Relaxed structures from a DFT study of the aqueous cleavage of the Si-Ge bond of SiF3-GeH3 (a cluster model of SiGe) by OH⁻; 3 further explicit waters

They can include metastable forms and fragments. Learned potentials proposed many of the starting structures.

The reactants' complex (3 F, 1 Ge, 10 H, 4 O and 1 Si atoms, charge -1, singlet), relaxed in B3LYP-D4 in a continuum of water:
19
pbc="F F F"
F 2.13 0.271 -0.594
Si 1.188 1.519 -0.235
F 0.912 1.394 1.341
F 2.162 2.792 -0.363
Ge -0.742 1.771 -1.598
O 0.195 -1.815 -1.852
O -2.144 0.047 1.685
O 1.562 -1.597 2.226
O -0.523 -1.726 0.657
H -1.301 3.167 -1.288
H -1.758 0.676 -1.27
H -0.262 1.682 -3.052
H 1.114 -1.511 -1.864
H -1.52 -0.636 1.261
H -2.409 0.624 0.955
H 0.748 -1.645 1.614
H 1.664 -0.654 2.419
H -0.939 -2.584 0.828
H -0.077 -1.774 -0.87

The products' complex (3 F, 1 Ge, 10 H, 4 O and 1 Si atoms, charge -1, singlet), relaxed in B3LYP-D4 in a continuum of water:
19
pbc="F F F"
F -0.576 3.492 0.266
Si -0.231 1.885 0.277
F 0.593 2.076 1.741
F -1.082 1.719 -1.204
Ge -0.527 -1.605 -2.241
O -1.3 0.84 1.042
O -0.135 -1.276 2.384
O 2.252 -0.903 0.904
O 1.192 1.364 -0.436
H -0.276 -3.043 -2.73
H 0.649 -0.713 -2.675
H -1.829 -1.076 -2.866
H -1.978 0.48 0.451
H -0.595 -0.507 1.97
H -0.042 -1.037 3.318
H 1.473 -1.106 1.467
H -0.647 -1.6 -0.711
H 1.97 -0.104 0.411
H 1.09 1.115 -1.367

An intermediate (3 F, 1 Ge, 10 H, 4 O and 1 Si atoms, charge -1, singlet), relaxed in B3LYP-D4 in a continuum of water:
19
pbc="F F F"
F 1.293 0.516 -2.358
Si 0.44 -0.761 -1.601
F 0.752 -1.74 -2.89
F -0.439 -2.084 -0.863
Ge 1.961 -0.668 0.245
O -0.974 0.147 -1.703
O -1.877 -1.471 1.474
O -0.954 2.447 -0.173
O -0.832 1.027 2.184
H 2.097 0.775 0.789
H 1.58 -1.565 1.445
H 3.387 -1.09 -0.19
H -1.758 -0.308 -1.36
H -1.496 -0.597 1.719
H -1.376 -1.74 0.682
H -0.937 1.687 -0.802
H -0.141 2.941 -0.356
H -0.833 1.577 1.362
H 0.106 0.909 2.397

An intermediate (3 F, 1 Ge, 10 H, 4 O and 1 Si atoms, charge -1, singlet), relaxed in B3LYP-D4 in a continuum of water:
19
pbc="F F F"
F -1.119 0.634 -2.776
Si 0.122 1.176 -1.853
F 1.642 0.896 -2.399
F 0.091 2.672 -2.64
Ge -0.27 2.094 0.318
O 1.886 -1.188 0.658
O -1.708 -1.571 0.214
O 0.199 -0.567 -1.172
O -0.061 -1.918 2.093
H -0.431 3.628 0.303
H 0.898 1.744 1.264
H -1.548 1.484 0.932
H 2.255 -0.39 1.066
H -2.328 -0.886 0.504
H -1.072 -1.747 1.038
H 0.955 -0.767 -0.504
H -0.641 -0.932 -0.701
H 1.123 -1.512 1.308
H 0.007 -2.849 2.349

An intermediate (3 F, 1 Ge, 10 H, 4 O and 1 Si atoms, charge -1, singlet), relaxed in B3LYP-D4 in a continuum of water:
19
pbc="F F F"
F -0.472 -2.679 0.479
Si -0.504 -2.295 -1.066
F -0.953 -3.619 -1.827
F -1.712 -1.27 -1.227
Ge -1.349 0.765 1.872
O 1.97 0.364 -0.974
O -0.085 2.137 -1.38
O 0.871 -1.784 -1.642
O 1.959 0.056 1.729
H -2.547 -0.295 1.827
H -1.872 1.554 0.567
H -2.099 1.756 2.885
H 1.27 1.046 -1.136
H -0.558 1.933 -2.202
H 2.428 0.732 2.244
H 1.34 -0.886 -1.364
H -0.723 1.921 -0.669
H 2.043 0.305 0.014
H 0.991 0.258 1.872

An intermediate (3 F, 1 Ge, 10 H, 4 O and 1 Si atoms, charge -1, singlet), relaxed in B3LYP-D4 in a continuum of water:
19
pbc="F F F"
F -2.722 0.602 -1.087
Si -1.409 -0.027 -1.823
F -2.378 -0.894 -2.872
F -0.724 0.78 -3.064
Ge -0.768 0.681 2.471
O -0.684 -1.37 -1.236
O 1.429 -1.347 0.541
O -0.438 1.141 -0.728
O 2.173 0.903 -0.844
H -1.999 -0.017 3.206
H 0.288 -0.462 2.883
H -0.386 1.644 3.683
H 0.047 -1.306 -0.579
H 2.517 0.702 -1.729
H 1.086 -1.066 1.415
H 1.879 -2.193 0.693
H -0.61 1.064 0.285
H 0.566 1.127 -0.84
H 2.135 0.038 -0.375
